Relaxed point defects in CaBaTe2 (P63/mmc)

Each is one defect in a periodic cell, named by the atoms that it adds and removes. Nearby atoms may have rearranged, and its site needn't be the most stable one. Unless it was free, the lattice is the bulk crystal's, which may come from another functional.

Te in place of one Ca atom (Ba14Ca13Te29, charge -2), relaxed in r2SCAN+rVV10:
56
Lattice="-9.3063 -8.0595 0 -11.6329 4.0298 0 0 0 -15.8192" pbc="T T T"
Ca -16.256 -4.021 -15.793
Ca -6.939 -4.045 -15.79
Ca -4.586 0.019 -15.792
Ca -13.951 0.072 -15.809
Ca -11.582 -3.878 -15.719
Ca -9.161 -0.022 -15.713
Te -13.932 -5.33 -14.021
Te -9.288 -5.271 -14.031
Te -6.904 -1.357 -14.008
Te -2.418 -1.381 -13.959
Te -16.234 -1.329 -14.027
Te -11.622 -1.275 -13.991
Te -9.212 2.645 -14.029
Ba -18.632 -2.708 -11.966
Ba -11.59 -6.717 -11.939
Ba -11.627 1.424 -11.914
Ba -13.947 -2.674 -11.847
Ba -4.662 -2.709 -11.8
Ba -9.29 -2.65 -11.843
Ba -6.942 1.339 -11.844
Te -9.302 -5.4 -9.668
Te -16.307 -1.388 -9.659
Te -11.643 -1.313 -9.654
Te -13.933 -5.368 -9.65
Te -6.986 -1.344 -9.611
Te -2.324 -1.308 -9.626
Te -9.321 2.68 -9.648
Ca -16.335 -4.055 -7.911
Ca -7.003 -4.094 -7.909
Ca -11.603 -4.042 -7.92
Ca -13.975 0.033 -7.928
Ca -9.332 -0.021 -7.886
Ca -4.669 0.038 -7.889
Ca -11.625 4.028 -7.866
Te -13.981 -2.671 -6.251
Te -4.728 -2.67 -6.218
Te -11.651 -6.677 -6.122
Te -9.269 -2.782 -6.141
Te -18.604 -2.705 -6.114
Te -11.641 1.301 -6.125
Te -7.08 1.344 -6.13
Ba -14.118 -5.278 -4.041
Ba -11.61 -1.534 -4.037
Ba -2.387 -1.359 -4.045
Ba -16.186 -1.258 -3.981
Ba -7.008 -1.335 -3.925
Ba -9.254 -5.512 -3.749
Ba -9.416 2.754 -3.749
Te -11.952 -6.288 -1.782
Te -4.641 -2.612 -1.765
Te -18.273 -2.533 -1.78
Te -11.436 0.851 -1.771
Te -9.237 -2.702 -1.721
Te -13.94 -2.63 -1.742
Te -6.954 1.347 -1.738
Te -0.681 -0.381 -1.491

Te in place of one Ca atom (Ba14Ca13Te29, charge -4), loosely relaxed in r2SCAN+rVV10:
56
Lattice="-9.3063 -8.0595 0 -11.6329 4.0298 0 0 0 -15.8192" pbc="T T T"
Ca -6.94 -4.092 -15.799
Ca -11.627 -4.005 -15.813
Ca -9.295 -0.045 -15.783
Ca -4.707 0.001 -15.769
Te -13.946 -5.364 -13.971
Te -9.29 -5.287 -14.013
Te -16.236 -1.363 -14.004
Te -11.651 -1.371 -13.994
Te -6.981 -1.378 -14
Te -2.409 -1.379 -14.025
Te -9.204 2.631 -14.028
Ba -11.577 -6.738 -11.951
Ba -18.637 -2.717 -11.967
Ba -11.634 1.396 -11.972
Ba -13.955 -2.687 -11.834
Ba -9.304 -2.666 -11.835
Ba -4.665 -2.714 -11.842
Ba -6.959 1.318 -11.84
Te -9.288 -5.393 -9.651
Te -16.309 -1.373 -9.655
Te -11.649 -1.31 -9.656
Te -2.32 -1.314 -9.652
Te -9.338 2.688 -9.66
Te -13.932 -5.375 -9.645
Te -6.973 -1.353 -9.616
Ca -16.333 -4.056 -7.903
Ca -11.592 -4.058 -7.9
Ca -6.959 -4.068 -7.879
Ca -9.357 0.001 -7.884
Ca -4.655 0.045 -7.864
Ca -13.964 0.062 -7.905
Ca -0.005 0.003 -7.837
Te -13.957 -2.67 -6.288
Te -9.247 -2.733 -6.182
Te -4.656 -2.602 -6.169
Te -7.112 1.326 -6.165
Te -11.651 -6.689 -6.116
Te -18.579 -2.692 -6.115
Te -11.665 1.334 -6.118
Ba -14.205 -5.269 -4.065
Ba -11.596 -1.558 -4.03
Ba -16.1 -1.215 -4.032
Ba -6.985 -1.338 -3.908
Ba -9.281 -5.454 -3.777
Ba -2.239 -1.277 -3.72
Ba -9.46 2.757 -3.653
Te -12.326 -6.354 -1.789
Te -13.922 -2.658 -1.768
Te -18.02 -2.478 -1.815
Te -11.578 0.736 -1.798
Te -9.223 -2.747 -1.706
Te -4.668 -2.644 -1.718
Te -7.052 1.293 -1.731
Te -9.517 -7.863 -1.624
Ca -16.182 -4.068 0.001
Ca -13.945 -0.013 -0.009

Te in place of one Ca atom (Ba14Ca13Te29, charge +1, atomic moments summing to 0.6 μB), loosely relaxed in r2SCAN+rVV10:
56
Lattice="-9.3063 -8.0595 0 -11.6329 4.0298 0 0 0 -15.8192" pbc="T T T"
Ca -16.248 -4.064 -15.781
Ca -9.249 -0.019 -15.784
Te -9.321 -5.485 -14.163
Te -2.229 -1.266 -14.158
Te -11.619 -1.355 -14.07
Te -16.278 -1.332 -14.06
Te -13.934 -5.386 -14.047
Te -6.931 -1.375 -14.043
Te -9.162 2.605 -13.983
Ba -18.583 -2.722 -11.859
Ba -13.956 -2.69 -11.86
Ba -9.293 -2.701 -11.864
Ba -11.58 1.339 -11.863
Ba -11.63 -6.702 -11.831
Ba -4.619 -2.7 -11.848
Ba -6.919 1.308 -11.794
Te -9.287 -5.375 -9.694
Te -6.972 -1.383 -9.661
Te -16.285 -1.344 -9.668
Te -11.621 -1.342 -9.683
Te -2.309 -1.346 -9.697
Te -13.937 -5.358 -9.64
Te -9.295 2.678 -9.643
Ca -9.305 -8.057 -7.913
Ca -16.289 -4.022 -7.911
Ca -11.62 -4.016 -7.911
Ca -6.978 -4.036 -7.904
Ca -13.96 0.01 -7.92
Ca -9.317 -0.011 -7.913
Ca -4.649 -0.004 -7.914
Te -11.643 -6.705 -6.182
Te -4.654 -2.68 -6.157
Te -13.965 -2.644 -6.165
Te -6.999 1.332 -6.185
Te -18.63 -2.68 -6.128
Te -9.317 -2.684 -6.141
Te -11.65 1.35 -6.132
Ba -9.358 -5.365 -3.961
Ba -14.018 -5.335 -4.031
Ba -16.319 -1.326 -3.979
Ba -11.644 -1.326 -3.961
Ba -6.981 -1.337 -3.966
Ba -2.355 -1.305 -3.967
Ba -9.307 2.675 -3.995
Te -11.776 -6.633 -1.841
Te -14.008 -2.652 -1.783
Te -9.316 -2.672 -1.755
Te -4.658 -2.696 -1.766
Te -7.001 1.356 -1.779
Te -18.707 -2.759 -1.668
Te -11.618 1.461 -1.661
Te -9.303 -8.056 -0.002
Ca -11.688 -4.007 -0.043
Ca -6.961 -4.005 -0.004
Ca -13.975 -0.022 -0.001
Ca -4.689 0.035 -0.045

Te in place of one Ca atom (Ba14Ca13Te29, charge -1, atomic moments summing to 0.6 μB), loosely relaxed in r2SCAN+rVV10:
56
Lattice="-9.3063 -8.0595 0 -11.6329 4.0298 0 0 0 -15.8192" pbc="T T T"
Ca -16.262 -4.056 -15.764
Ca -6.977 -4.023 -15.761
Ca -13.997 0.006 -15.759
Ca -11.594 -3.907 -15.713
Ca -9.19 -0.016 -15.707
Ca -4.655 -0.008 -15.742
Te -13.938 -5.347 -14.021
Te -9.3 -5.281 -14.037
Te -16.274 -1.352 -14.025
Te -6.939 -1.358 -13.999
Te -2.4 -1.376 -14.028
Te -11.637 -1.296 -14
Te -9.227 2.641 -14.032
Ba -11.586 -6.728 -11.937
Ba -18.651 -2.712 -11.944
Ba -11.637 1.415 -11.922
Ba -13.958 -2.681 -11.838
Ba -9.305 -2.664 -11.827
Ba -4.653 -2.706 -11.818
Ba -6.955 1.341 -11.83
Te -13.927 -5.375 -9.652
Te -9.302 -5.394 -9.654
Te -16.308 -1.378 -9.658
Te -11.653 -1.309 -9.652
Te -6.98 -1.345 -9.614
Te -2.325 -1.317 -9.64
Te -9.326 2.681 -9.648
Ca -16.32 -4.053 -7.926
Ca -6.984 -4.067 -7.914
Ca -11.609 -4.036 -7.927
Ca -13.977 0.033 -7.926
Ca -9.334 -0.006 -7.904
Ca -4.655 0.024 -7.902
Ca -11.631 4.029 -7.891
Te -13.981 -2.675 -6.232
Te -9.275 -2.739 -6.154
Te -4.681 -2.655 -6.174
Te -11.642 -6.692 -6.119
Te -18.602 -2.698 -6.129
Te -11.65 1.326 -6.116
Te -7.048 1.336 -6.149
Ba -14.079 -5.303 -4.047
Ba -11.63 -1.485 -4.044
Ba -16.214 -1.282 -3.999
Ba -2.346 -1.333 -3.962
Ba -9.27 -5.433 -3.875
Ba -6.991 -1.338 -3.929
Ba -9.35 2.713 -3.867
Te -13.965 -2.662 -1.755
Te -18.356 -2.565 -1.756
Te -11.902 -6.406 -1.748
Te -9.277 -2.689 -1.737
Te -4.637 -2.644 -1.748
Te -11.51 0.953 -1.741
Te -6.954 1.339 -1.746
Te -0.357 -0.198 -1.437

Ba in place of one Te atom (Ba15Ca14Te27, charge +2, atomic moments summing to 0.6 μB), relaxed in r2SCAN+rVV10:
56
Lattice="-9.3063 -8.0595 0 -11.6329 4.0298 0 0 0 -15.8192" pbc="T T T"
Ca -16.3 -4.019 -15.786
Ca -9.232 -0.07 -15.771
Ca -13.976 0.081 -15.808
Ba -9.807 -5.774 -14.896
Te -13.764 -5.339 -14.057
Te -2.169 -1.102 -14.063
Te -16.224 -1.333 -14.037
Te -6.904 -1.321 -14.033
Te -11.657 -1.179 -14.025
Te -9.269 2.71 -14.02
Ba -13.899 -2.663 -11.808
Ba -9.285 -2.655 -11.844
Ba -4.598 -2.679 -11.829
Ba -11.608 1.393 -11.77
Ba -6.937 1.361 -11.823
Ba -18.501 -2.657 -11.742
Ba -11.722 -6.714 -11.55
Te -9.281 -5.365 -9.661
Te -6.944 -1.337 -9.676
Te -14.006 -5.329 -9.588
Te -2.337 -1.368 -9.588
Te -16.245 -1.327 -9.629
Te -11.605 -1.338 -9.635
Te -9.28 2.683 -9.64
Ca -16.331 -4.028 -7.882
Ca -11.63 -4.006 -7.892
Ca -6.945 -4.015 -7.919
Ca -13.948 -0.017 -7.874
Ca -9.269 -0.013 -7.914
Ca -4.682 0.019 -7.87
Ca -11.627 4.006 -7.893
Te -11.642 -6.692 -6.165
Te -14.039 -2.703 -6.158
Te -9.25 -2.719 -6.151
Te -11.587 1.291 -6.158
Te -18.657 -2.699 -6.148
Te -4.67 -2.636 -6.147
Te -7 1.337 -6.127
Ba -11.652 -1.512 -4.106
Ba -2.266 -1.349 -4.056
Ba -13.996 -5.393 -3.973
Ba -9.326 -5.396 -3.977
Ba -16.409 -1.263 -4.044
Ba -9.29 2.679 -3.976
Ba -7.011 -1.315 -3.925
Te -14.217 -2.557 -1.887
Te -11.583 0.984 -1.936
Te -11.618 -6.712 -1.765
Te -4.535 -2.563 -1.811
Te -6.994 1.366 -1.71
Te -18.759 -2.627 -1.553
Te -9.316 -2.875 -1.538
Ca -11.455 3.34 -0.279
Ca -12.077 -3.529 -0.139
Ca -6.61 -3.832 -0.042
Ca -4.621 0.078 0.001

Ba in place of one Te atom (Ba15Ca14Te27, charge +4), loosely relaxed in r2SCAN+rVV10:
56
Lattice="-9.3063 -8.0595 0 -11.6329 4.0298 0 0 0 -15.8192" pbc="T T T"
Ca -16.361 -4.039 -15.776
Ca -9.259 -0.053 -15.776
Ca -13.957 -0.002 -15.808
Ca -4.624 0.071 -15.778
Ba -9.274 -5.368 -14.974
Te -13.866 -5.329 -14.026
Te -6.994 -1.459 -14.029
Te -11.599 -1.427 -14.037
Te -16.391 -1.33 -14.038
Te -2.276 -1.269 -14.038
Te -9.399 2.76 -14.027
Ba -6.979 1.341 -11.854
Ba -13.939 -2.656 -11.786
Ba -4.643 -2.722 -11.782
Ba -11.674 1.353 -11.78
Ba -11.857 -6.84 -11.62
Ba -18.381 -2.823 -11.61
Ba -9.307 -2.422 -11.614
Te -9.299 -5.371 -10
Te -14.045 -5.333 -9.615
Te -2.349 -1.389 -9.574
Te -16.228 -1.337 -9.569
Te -11.671 -1.301 -9.572
Te -6.904 -1.289 -9.613
Te -9.296 2.589 -9.613
Ca -11.675 -4.003 -7.917
Ca -6.936 -4.009 -7.921
Ca -11.635 3.983 -7.921
Ca -16.331 -4.06 -7.843
Ca -13.958 0.002 -7.817
Ca -9.256 -0.028 -7.844
Ca -4.653 0.057 -7.847
Te -11.602 -6.644 -6.181
Te -18.69 -2.696 -6.182
Te -9.259 -2.748 -6.18
Te -14.027 -2.73 -6.142
Te -4.656 -2.601 -6.143
Te -11.556 1.306 -6.145
Te -6.975 1.343 -6.088
Ba -11.641 -1.504 -4.103
Ba -16.42 -1.26 -4.109
Ba -2.174 -1.265 -4.11
Ba -9.306 -5.373 -4.009
Ba -7.014 -1.322 -3.951
Ba -9.268 2.705 -3.951
Ba -13.956 -5.414 -3.945
Te -14.277 -2.557 -1.907
Te -4.37 -2.474 -1.915
Te -11.579 1.005 -1.909
Te -6.977 1.344 -1.686
Te -11.488 -6.616 -1.55
Te -9.295 -2.852 -1.558
Te -18.768 -2.612 -1.566
Ca -6.402 -3.705 -0.262
Ca -11.654 3.379 -0.252
Ca -12.19 -3.697 -0.248

Ba in place of one Te atom (Ba15Ca14Te27, charge +3, atomic moments summing to 0.2 μB), relaxed in r2SCAN+rVV10:
56
Lattice="-9.3063 -8.0595 0 -11.6329 4.0298 0 0 0 -15.8192" pbc="T T T"
Ca -16.353 -4.042 -15.768
Ca -13.958 0.001 -15.792
Ca -9.258 -0.045 -15.765
Ca -4.629 0.068 -15.77
Ba -9.274 -5.384 -15.097
Te -13.878 -5.342 -14.03
Te -11.606 -1.418 -14.041
Te -6.992 -1.43 -14.031
Te -16.388 -1.326 -14.042
Te -2.273 -1.271 -14.041
Te -9.377 2.757 -14.03
Ba -13.975 -2.667 -11.794
Ba -4.635 -2.685 -11.79
Ba -11.643 1.329 -11.789
Ba -6.982 1.343 -11.832
Ba -11.674 -6.732 -11.648
Ba -18.574 -2.711 -11.635
Ba -9.31 -2.641 -11.646
Te -14.001 -5.351 -9.636
Te -9.307 -5.372 -9.598
Te -2.324 -1.363 -9.608
Te -16.267 -1.332 -9.604
Te -11.655 -1.334 -9.608
Te -6.942 -1.324 -9.634
Te -9.304 2.639 -9.63
Ca -16.316 -4.05 -7.886
Ca -11.662 -4.009 -7.889
Ca -6.948 -4.016 -7.887
Ca -13.958 0.001 -7.864
Ca -9.272 -0.019 -7.888
Ca -4.655 0.037 -7.889
Ca -11.636 3.997 -7.888
Te -14.031 -2.714 -6.153
Te -4.64 -2.609 -6.154
Te -11.57 1.295 -6.155
Te -11.639 -6.663 -6.145
Te -18.653 -2.715 -6.144
Te -9.26 -2.707 -6.144
Te -6.975 1.344 -6.126
Ba -11.659 -1.483 -4.101
Ba -16.387 -1.252 -4.102
Ba -2.188 -1.296 -4.106
Ba -13.984 -5.4 -3.96
Ba -9.304 -5.371 -4.01
Ba -6.987 -1.306 -3.966
Ba -9.264 2.673 -3.967
Te -14.262 -2.562 -1.894
Te -4.384 -2.484 -1.903
Te -11.58 1.016 -1.9
Te -6.976 1.342 -1.691
Te -11.512 -6.635 -1.579
Te -9.299 -2.823 -1.578
Te -18.734 -2.627 -1.593
Ca -12.191 -3.703 -0.224
Ca -6.41 -3.692 -0.239
Ca -11.643 3.374 -0.233

Ba in place of one Te atom (Ba15Ca14Te27, charge +1, atomic moments summing to 0.9 μB), relaxed in r2SCAN+rVV10:
56
Lattice="-9.3063 -8.0595 0 -11.6329 4.0298 0 0 0 -15.8192" pbc="T T T"
Ca -16.396 -4.079 -15.792
Ca -13.89 -0.015 -15.815
Ca -4.65 0.001 -15.798
Ca -11.649 3.707 -15.754
Ba -9.261 -4.556 -14.611
Te -14.074 -5.435 -14.051
Te -11.542 -1.484 -14.087
Te -7.043 -1.533 -14.09
Te -16.204 -1.409 -14.075
Te -2.406 -1.437 -14.042
Te -9.299 2.561 -14.034
Ba -11.66 -6.761 -11.859
Ba -18.566 -2.755 -11.842
Ba -13.899 -2.754 -11.827
Ba -4.709 -2.775 -11.82
Ba -11.662 1.316 -11.834
Ba -6.999 1.272 -11.814
Ba -9.296 -2.603 -11.586
Te -13.971 -5.404 -9.657
Te -9.31 -5.416 -9.672
Te -2.346 -1.364 -9.656
Te -9.318 2.638 -9.652
Te -16.264 -1.393 -9.64
Te -11.666 -1.319 -9.59
Te -6.933 -1.342 -9.576
Ca -16.3 -4.058 -7.917
Ca -6.967 -4.062 -7.911
Ca -11.646 -4.031 -7.919
Ca -13.973 0.011 -7.891
Ca -9.285 0.006 -7.875
Ca -4.623 0.03 -7.897
Ca -11.644 3.999 -7.939
Te -14 -2.697 -6.151
Te -9.296 -2.699 -6.157
Te -4.622 -2.625 -6.16
Te -11.62 -6.67 -6.146
Te -18.662 -2.716 -6.147
Te -11.583 1.332 -6.141
Te -6.971 1.364 -6.127
Ba -16.382 -1.274 -4.092
Ba -13.954 -5.386 -3.961
Ba -11.652 -1.377 -4.007
Ba -6.983 -1.316 -3.99
Ba -2.181 -1.256 -4.035
Ba -9.315 -5.351 -3.945
Ba -9.27 2.708 -3.918
Te -14.229 -2.583 -1.892
Te -4.405 -2.525 -1.926
Te -11.586 1.253 -1.788
Te -9.292 -2.728 -1.737
Te -6.957 1.327 -1.741
Te -18.753 -2.599 -1.565
Te -11.529 -6.615 -1.541
Ca -12.241 -3.877 -0.166
Ca -6.357 -3.874 -0.245
Ca -9.266 -0.058 -0.01

Ca in place of one Te atom (Ba14Ca15Te27, charge +2), loosely relaxed in r2SCAN+rVV10:
56
Lattice="-9.3063 -8.0595 0 -11.6329 4.0298 0 0 0 -15.8192" pbc="T T T"
Ca -16.358 -4.044 -15.769
Ca -9.253 -0.057 -15.765
Ca -13.96 0.004 -15.806
Ca -4.631 0.07 -15.776
Ca -9.303 -5.372 -15.371
Te -13.99 -5.348 -14.024
Te -2.344 -1.357 -14.034
Te -16.27 -1.34 -14.03
Te -11.648 -1.318 -14.035
Te -6.929 -1.333 -14.017
Te -9.309 2.645 -14.018
Ba -11.616 -6.699 -11.838
Ba -18.636 -2.68 -11.83
Ba -13.953 -2.674 -11.794
Ba -9.304 -2.71 -11.833
Ba -4.644 -2.701 -11.788
Ba -11.65 1.35 -11.791
Ba -6.979 1.34 -11.793
Te -13.953 -5.372 -9.651
Te -9.307 -5.372 -9.684
Te -16.295 -1.361 -9.637
Te -6.979 -1.355 -9.648
Te -11.617 -1.344 -9.64
Te -2.331 -1.327 -9.638
Te -9.311 2.685 -9.645
Ca -16.3 -4.049 -7.904
Ca -11.639 -4.019 -7.914
Ca -6.968 -4.032 -7.914
Ca -13.96 0.001 -7.898
Ca -9.282 -0.006 -7.904
Ca -4.661 0.023 -7.905
Ca -11.639 4.022 -7.915
Te -14.009 -2.708 -6.151
Te -4.648 -2.629 -6.152
Te -11.587 1.312 -6.151
Te -11.631 -6.675 -6.142
Te -18.648 -2.705 -6.142
Te -9.273 -2.709 -6.142
Te -6.977 1.344 -6.124
Ba -11.644 -1.458 -4.052
Ba -16.38 -1.276 -4.055
Ba -2.217 -1.292 -4.053
Ba -9.306 -5.374 -3.993
Ba -7.004 -1.327 -3.953
Ba -9.278 2.701 -3.951
Ba -13.959 -5.402 -3.947
Te -14.197 -2.601 -1.867
Te -4.461 -2.528 -1.873
Te -11.582 1.1 -1.865
Te -6.98 1.341 -1.725
Te -11.5 -6.63 -1.563
Te -9.299 -2.844 -1.564
Te -18.755 -2.613 -1.562
Ca -12.137 -3.734 -0.079
Ca -6.47 -3.735 -0.081
Ca -11.634 3.446 -0.075

Ca in place of one Te atom (Ba14Ca15Te27, charge +4), loosely relaxed in r2SCAN+rVV10:
56
Lattice="-9.3063 -8.0595 0 -11.6329 4.0298 0 0 0 -15.8192" pbc="T T T"
Ca -13.956 0 -15.803
Ca -16.341 -4.061 -15.746
Ca -9.25 -0.026 -15.743
Ca -4.654 0.063 -15.748
Te -13.921 -5.343 -13.998
Te -11.617 -1.371 -14.019
Te -6.974 -1.399 -13.999
Te -16.316 -1.343 -14.018
Te -2.314 -1.312 -14.019
Te -9.356 2.714 -14.001
Ba -13.938 -2.664 -11.763
Ba -4.645 -2.718 -11.761
Ba -6.981 1.342 -11.798
Ba -11.665 1.353 -11.761
Ba -11.781 -6.802 -11.672
Ba -18.456 -2.774 -11.669
Ba -9.31 -2.51 -11.666
Te -9.299 -5.374 -9.88
Te -14.005 -5.354 -9.616
Te -2.346 -1.367 -9.586
Te -16.251 -1.348 -9.582
Te -11.65 -1.314 -9.583
Te -6.938 -1.317 -9.614
Te -9.302 2.635 -9.614
Ca -16.313 -4.059 -7.865
Ca -11.656 -4.01 -7.916
Ca -6.949 -4.02 -7.918
Ca -9.267 -0.011 -7.866
Ca -4.662 0.038 -7.866
Ca -11.639 4.001 -7.918
Ca -13.96 0.002 -7.839
Te -11.627 -6.66 -6.167
Te -18.665 -2.708 -6.168
Te -9.262 -2.721 -6.164
Te -11.567 1.31 -6.151
Te -14.022 -2.721 -6.149
Te -4.655 -2.613 -6.148
Te -6.977 1.343 -6.104
Ba -9.309 -5.377 -4.09
Ba -11.655 -1.48 -4.098
Ba -16.399 -1.258 -4.102
Ba -2.19 -1.289 -4.1
Ba -13.971 -5.4 -3.958
Ba -6.993 -1.317 -3.961
Ba -9.276 2.687 -3.961
Te -14.26 -2.573 -1.892
Te -4.405 -2.489 -1.894
Te -11.572 1.03 -1.889
Te -6.977 1.342 -1.694
Te -11.518 -6.635 -1.56
Te -9.295 -2.82 -1.565
Te -18.74 -2.628 -1.562
Ca -12.227 -3.681 -0.13
Ca -6.375 -3.692 -0.13
Ca -11.648 3.345 -0.133
Ca -9.302 -5.368 -0.034

Ca in place of one Te atom (Ba14Ca15Te27, charge +3, atomic moments summing to 0.2 μB), relaxed in r2SCAN+rVV10:
56
Lattice="-9.3063 -8.0595 0 -11.6329 4.0298 0 0 0 -15.8192" pbc="T T T"
Ca -16.351 -4.052 -15.754
Ca -13.96 0.002 -15.802
Ca -4.642 0.068 -15.758
Ca -9.307 -5.374 -15.657
Ca -9.25 -0.043 -15.75
Te -13.964 -5.345 -14.007
Te -6.945 -1.353 -14.002
Te -16.291 -1.339 -14.021
Te -11.637 -1.342 -14.022
Te -2.327 -1.339 -14.021
Te -9.324 2.67 -14.005
Ba -11.659 -6.726 -11.777
Ba -18.587 -2.702 -11.772
Ba -13.954 -2.669 -11.775
Ba -9.305 -2.656 -11.775
Ba -4.642 -2.702 -11.772
Ba -11.651 1.344 -11.773
Ba -6.978 1.342 -11.786
Te -9.305 -5.371 -9.725
Te -13.963 -5.368 -9.638
Te -16.286 -1.359 -9.62
Te -11.621 -1.34 -9.622
Te -6.971 -1.346 -9.636
Te -2.336 -1.334 -9.623
Te -9.307 2.678 -9.636
Ca -16.303 -4.053 -7.893
Ca -11.645 -4.016 -7.909
Ca -6.961 -4.028 -7.91
Ca -13.959 0.001 -7.885
Ca -9.276 -0.005 -7.894
Ca -4.663 0.027 -7.893
Ca -11.639 4.015 -7.911
Te -14.016 -2.71 -6.156
Te -4.646 -2.625 -6.157
Te -11.582 1.308 -6.157
Te -11.635 -6.671 -6.144
Te -18.651 -2.71 -6.146
Te -9.267 -2.707 -6.145
Te -6.976 1.344 -6.12
Ba -11.655 -1.469 -4.076
Ba -16.385 -1.264 -4.079
Ba -2.205 -1.297 -4.077
Ba -13.969 -5.394 -3.956
Ba -9.306 -5.374 -4.047
Ba -6.993 -1.322 -3.96
Ba -9.279 2.688 -3.96
Te -14.229 -2.588 -1.877
Te -4.434 -2.51 -1.881
Te -11.578 1.064 -1.875
Te -6.978 1.343 -1.711
Te -11.51 -6.633 -1.553
Te -18.752 -2.621 -1.551
Te -9.299 -2.835 -1.549
Ca -12.193 -3.702 -0.09
Ca -6.419 -3.704 -0.09
Ca -11.635 3.382 -0.09
